Relaxed structures: Ca2PtO4

In Ca2PtO4, every Ca atom was replaced by Zn or Sr. Each began in the structure of Ca2PtO4, and the atoms and the lattice relaxed within its symmetry.

Ca2PtO4 (Cmmm), relaxed in r2SCAN+D3(BJ)-ATM (our DFT code):
{"group": "Cmmm", "cell": {"a": 6.754, "b": 9.187, "c": 3.223}, "sites": [["Ca", "4e", 0.25, 0.25, 0], ["O", "4g", 0.1894, 0.5, 0], ["O", "4j", 0, 0.2755, 0.5], ["Pt", "2c", 0, 0.5, 0.5]]}

Ca2PtO4 (Cmmm), relaxed in rMS-RPBEl (VASP):
{"group": "Cmmm", "cell": {"a": 6.907, "b": 9.331, "c": 3.267}, "sites": [["Ca", "4e", 0.25, 0.25, 0], ["O", "4g", 0.1857, 0.5, 0], ["O", "4j", 0, 0.2767, 0.5], ["Pt", "2c", 0, 0.5, 0.5]]}

Zn2PtO4 (Cmmm), relaxed in rMS-RPBEl (VASP):
{"group": "Cmmm", "cell": {"a": 6.117, "b": 8.771, "c": 3.089}, "sites": [["O", "4g", 0.2152, 0.5, 0], ["O", "4j", 0, 0.2686, 0.5], ["Pt", "2c", 0, 0.5, 0.5], ["Zn", "4e", 0.25, 0.25, 0]]}

Sr2PtO4 (Cmmm), relaxed in r2SCAN (our DFT code):
{"group": "Cmmm", "cell": {"a": 7.358, "b": 9.628, "c": 3.322}, "sites": [["O", "4g", 0.1708, 0.5, 0], ["O", "4j", 0, 0.2843, 0.5], ["Pt", "2c", 0, 0.5, 0.5], ["Sr", "4e", 0.25, 0.25, 0]]}

Sr2PtO4 (Cmmm), relaxed in r2SCAN+D3(BJ)-ATM (our DFT code):
{"group": "Cmmm", "cell": {"a": 7.335, "b": 9.605, "c": 3.316}, "sites": [["O", "4g", 0.1714, 0.5, 0], ["O", "4j", 0, 0.284, 0.5], ["Pt", "2c", 0, 0.5, 0.5], ["Sr", "4e", 0.25, 0.25, 0]]}

Sr2PtO4 (Cmmm), relaxed in rMS-RPBEl (VASP):
{"group": "Cmmm", "cell": {"a": 7.442, "b": 9.723, "c": 3.361}, "sites": [["O", "4g", 0.1696, 0.5, 0], ["O", "4j", 0, 0.2843, 0.5], ["Pt", "2c", 0, 0.5, 0.5], ["Sr", "4e", 0.25, 0.25, 0]]}

Sr2PtO4 (Cmmm), held on the lattice of Ca2PtO4, relaxed in r2SCAN (our DFT code):
{"group": "Cmmm", "cell": {"a": 6.782, "b": 9.212, "c": 3.229}, "sites": [["O", "4g", 0.1851, 0.5, 0], ["O", "4j", 0, 0.2792, 0.5], ["Pt", "2c", 0, 0.5, 0.5], ["Sr", "4e", 0.25, 0.25, 0]]}

Sr2PtO4 (Cmmm), held on the lattice of Ca2PtO4, relaxed in rMS-RPBEl (VASP):
{"group": "Cmmm", "cell": {"a": 6.906, "b": 9.331, "c": 3.267}, "sites": [["O", "4g", 0.1825, 0.5, 0], ["O", "4j", 0, 0.2797, 0.5], ["Pt", "2c", 0, 0.5, 0.5], ["Sr", "4e", 0.25, 0.25, 0]]}
